Relaxed structures: Pm-3m LaPb3(100) on Fm-3m MgO(100)

2 cells of LaPb3(100) on 5 of MgO(100), with [01-1] along [01-3]; the film is strained by −4.9% and −4.9% in the plane and +6.4% along its normal. The learned potential PET-MAD placed the film on the substrate, for up to three pairs of terminations. DFT then relaxed up to 6 Å on each side of the interface, with the rest of the substrate held and the rest of the film rigid, and the same atoms of each slab alone.

The interface (6 La, 45 Mg, 45 O and 18 Pb atoms), relaxed in r2SCAN+rVV10:
114
Lattice="2.9591 5.9181 0 -5.9181 2.9591 0 0 0 48" pbc="T T F"
O -1.482 1.479 7.432
Mg -2.962 2.959 7.448
Mg -0.003 2.959 7.448
O -4.441 4.438 7.432
O -1.482 4.438 7.432
O 1.477 4.438 7.432
Mg -2.962 5.918 7.448
Mg -0.003 5.918 7.448
Mg 2.956 5.918 7.448
O -1.482 7.397 7.432
Mg -1.482 1.479 9.536
Mg -4.441 4.439 9.536
Mg -1.482 4.439 9.536
Mg 1.477 4.439 9.536
Mg -1.482 7.397 9.536
O -2.962 2.958 9.555
O -0.003 2.959 9.555
O -2.962 5.918 9.555
O -0.003 5.918 9.555
O 2.956 5.918 9.555
O -1.481 1.479 11.648
Mg -2.961 2.959 11.631
Mg -0.002 2.959 11.631
O -4.44 4.438 11.648
O -1.481 4.438 11.648
O 1.478 4.438 11.648
Mg -2.961 5.918 11.631
Mg -0.002 5.918 11.631
Mg 2.957 5.918 11.631
O -1.481 7.397 11.648
O 0 0 13.731
Mg -1.48 1.48 13.731
O -2.959 2.959 13.731
O 0 2.959 13.731
Mg -4.439 4.439 13.731
Mg -1.48 4.439 13.731
Mg 1.48 4.439 13.731
O -2.959 5.918 13.731
O 0 5.918 13.731
Mg -1.48 7.398 13.731
Mg 0 0 15.823
O -1.48 1.48 15.823
Mg -2.959 2.959 15.823
Mg 0 2.959 15.823
O -4.439 4.439 15.823
O -1.48 4.439 15.823
O 1.48 4.439 15.823
Mg -2.959 5.918 15.823
Mg 0 5.918 15.823
O -1.48 7.398 15.823
O 0 0 17.916
Mg -1.48 1.48 17.916
O -2.959 2.959 17.916
O 0 2.959 17.916
Mg -4.439 4.439 17.916
Mg -1.48 4.439 17.916
Mg 1.48 4.439 17.916
O -2.959 5.918 17.916
O 0 5.918 17.916
Mg -1.48 7.398 17.916
O -1.48 1.48 20.018
Mg -2.958 2.957 20.015
Mg -0.001 2.962 20.015
O -4.438 4.439 20.011
O -1.479 4.439 20.018
O 1.48 4.44 20.018
Mg -2.956 5.919 20.015
Mg 0 5.918 20.021
Mg 2.957 5.918 20.015
O -1.479 7.397 20.018
O -0.005 0.005 22.11
Mg -1.486 1.484 22.126
O -2.963 2.954 22.111
O 0.005 2.965 22.111
Mg -4.438 4.439 22.092
Mg -1.473 4.434 22.127
Mg 1.484 4.445 22.126
O -2.953 5.914 22.112
O 0 5.918 22.138
Mg -1.483 7.391 22.127
Mg -0.013 0.028 24.198
Mg -2.986 2.945 24.201
Mg 0.028 2.972 24.199
O -4.438 4.439 24.157
Mg -2.946 5.892 24.202
O -1.489 1.512 24.252
O -1.469 4.405 24.258
O 1.512 4.449 24.253
Mg 0.001 5.918 24.279
O -1.512 7.389 24.257
Pb -4.433 4.455 26.864
La -1.469 2.987 27.466
Pb 0.019 5.943 27.55
La -2.945 7.413 27.466
Pb -0.709 0.76 29.935
Pb -3.683 2.264 29.936
Pb 0.754 3.701 29.936
Pb -2.216 5.205 29.94
La -1.463 2.982 32.519
Pb -4.422 4.462 32.519
Pb 0.016 5.941 32.519
La -2.943 7.421 32.519
Pb -0.723 0.763 35.136
Pb -3.683 2.243 35.136
Pb 0.756 3.722 35.136
Pb -2.203 5.202 35.136
La -1.468 2.98 37.592
La -2.947 7.419 37.592
Pb -4.423 4.461 38.217
Pb 0.016 5.94 38.217
Pb -0.725 0.768 40.567
Pb -3.686 2.243 40.559
Pb 0.753 3.723 40.559
Pb -2.204 5.206 40.567

The strained slab of Pm-3m LaPb3(100) alone (6 La and 18 Pb atoms), relaxed in r2SCAN+rVV10:
24
Lattice="2.9591 5.9181 0 -5.9181 2.9591 0 0 0 26.88" pbc="T T F"
Pb -4.417 4.468 6.691
Pb 0.022 5.948 6.691
La -1.457 2.989 7.052
La -2.937 7.428 7.052
Pb -0.735 0.765 9.462
Pb -3.682 2.27 9.461
Pb 0.769 3.712 9.461
Pb -2.177 5.216 9.462
La -1.456 2.991 12.019
Pb -4.415 4.471 12.019
Pb 0.024 5.95 12.019
La -2.935 7.43 12.019
Pb -0.716 0.772 14.636
Pb -3.675 2.251 14.636
Pb 0.764 3.731 14.636
Pb -2.195 5.21 14.636
La -1.46 2.989 17.092
La -2.94 7.428 17.092
Pb -4.415 4.469 17.717
Pb 0.023 5.949 17.717
Pb -0.717 0.776 20.066
Pb -3.678 2.252 20.059
Pb 0.761 3.731 20.059
Pb -2.197 5.215 20.066

The interface (6 La, 45 Mg, 45 O and 18 Pb atoms), relaxed in r2SCAN+rVV10:
114
Lattice="2.9591 5.9181 0 -5.9181 2.9591 0 0 0 48" pbc="T T F"
O -1.482 1.479 7.405
Mg -2.962 2.959 7.421
Mg -0.003 2.959 7.421
O -4.441 4.438 7.405
O -1.482 4.438 7.405
O 1.477 4.438 7.405
Mg -2.962 5.918 7.421
Mg -0.003 5.918 7.421
Mg 2.956 5.918 7.421
O -1.482 7.397 7.405
Mg -1.482 1.479 9.51
O -2.962 2.958 9.528
O -0.003 2.959 9.528
Mg -4.441 4.439 9.51
Mg -1.482 4.439 9.51
Mg 1.477 4.439 9.51
O -2.962 5.918 9.528
O -0.003 5.918 9.528
O 2.956 5.918 9.528
Mg -1.482 7.397 9.51
O -1.481 1.479 11.622
Mg -2.961 2.959 11.604
Mg -0.002 2.959 11.604
O -4.44 4.438 11.622
O -1.481 4.438 11.622
O 1.478 4.438 11.622
Mg -2.961 5.918 11.604
Mg -0.002 5.918 11.604
Mg 2.957 5.918 11.604
O -1.481 7.397 11.622
O 0 0 13.704
Mg -1.48 1.48 13.704
O -2.959 2.959 13.704
O 0 2.959 13.704
Mg -4.439 4.439 13.704
Mg -1.48 4.439 13.704
Mg 1.48 4.439 13.704
O -2.959 5.918 13.704
O 0 5.918 13.704
Mg -1.48 7.398 13.704
Mg 0 0 15.797
O -1.48 1.48 15.797
Mg -2.959 2.959 15.797
Mg 0 2.959 15.797
O -4.439 4.439 15.797
O -1.48 4.439 15.797
O 1.48 4.439 15.797
Mg -2.959 5.918 15.797
Mg 0 5.918 15.797
O -1.48 7.398 15.797
O 0 0 17.889
Mg -1.48 1.48 17.889
O -2.959 2.959 17.889
O 0 2.959 17.889
Mg -4.439 4.439 17.889
Mg -1.48 4.439 17.889
Mg 1.48 4.439 17.889
O -2.959 5.918 17.889
O 0 5.918 17.889
Mg -1.48 7.398 17.889
Mg 0 0.001 19.99
O -1.479 1.48 19.991
Mg -2.958 2.96 19.99
Mg 0 2.96 19.99
O -4.438 4.439 19.991
O -1.479 4.44 19.991
O 1.48 4.439 19.99
Mg -2.959 5.919 19.99
Mg 0 5.919 19.99
O -1.479 7.398 19.991
O -0.001 0.001 22.09
Mg -1.479 1.481 22.093
O -2.957 2.96 22.091
O 0 2.962 22.09
Mg -4.438 4.44 22.094
Mg -1.479 4.44 22.093
Mg 1.481 4.44 22.093
O -2.957 5.921 22.091
O 0.001 5.919 22.093
Mg -1.479 7.399 22.094
O -1.48 1.483 24.214
Mg -5.912 2.963 24.184
Mg -2.96 2.965 24.186
Mg 0.003 2.958 24.183
O -4.438 4.441 24.199
O -1.476 4.439 24.215
O 1.482 4.443 24.217
Mg -2.961 5.918 24.185
Mg 0 5.922 24.187
O -1.48 7.399 24.212
Pb -0.802 1.161 27.432
Pb -3.967 2.214 27.444
Pb 1.111 3.916 27.419
Pb -2.057 4.96 27.432
Pb -4.387 4.551 29.809
Pb 0.052 6.028 29.825
La -1.428 3.07 30.407
La -2.906 7.51 30.407
Pb -0.687 0.852 32.812
Pb -3.646 2.332 32.812
Pb 0.792 3.811 32.812
Pb -2.167 5.291 32.812
La -1.427 3.071 35.429
Pb -4.386 4.551 35.429
Pb 0.052 6.03 35.429
La -2.907 7.51 35.429
Pb -0.686 0.854 38
Pb -3.649 2.335 38.002
Pb 0.79 3.814 38.002
Pb -2.166 5.292 38
La -1.436 3.068 40.44
La -2.915 7.507 40.44
Pb -4.395 4.545 40.631
Pb 0.044 6.025 40.631

The strained slab of Pm-3m LaPb3(100) alone (6 La and 18 Pb atoms), relaxed in r2SCAN+rVV10:
24
Lattice="2.9591 5.9181 0 -5.9181 2.9591 0 0 0 26.88" pbc="T T F"
Pb -0.682 0.883 6.877
Pb -3.649 2.347 6.879
Pb 0.811 3.835 6.879
Pb -2.154 5.3 6.877
Pb -4.376 4.571 9.248
Pb 0.063 6.051 9.248
La -1.417 3.092 9.831
La -2.897 7.53 9.831
Pb -0.677 0.873 12.247
Pb -3.636 2.353 12.247
Pb 0.802 3.832 12.247
Pb -2.157 5.312 12.247
La -1.417 3.093 14.864
Pb -4.376 4.572 14.864
Pb 0.063 6.052 14.864
La -2.897 7.531 14.864
Pb -0.676 0.875 17.435
Pb -3.639 2.356 17.437
Pb 0.8 3.835 17.437
Pb -2.156 5.314 17.435
La -1.425 3.09 19.875
La -2.905 7.528 19.875
Pb -4.385 4.566 20.066
Pb 0.054 6.046 20.066
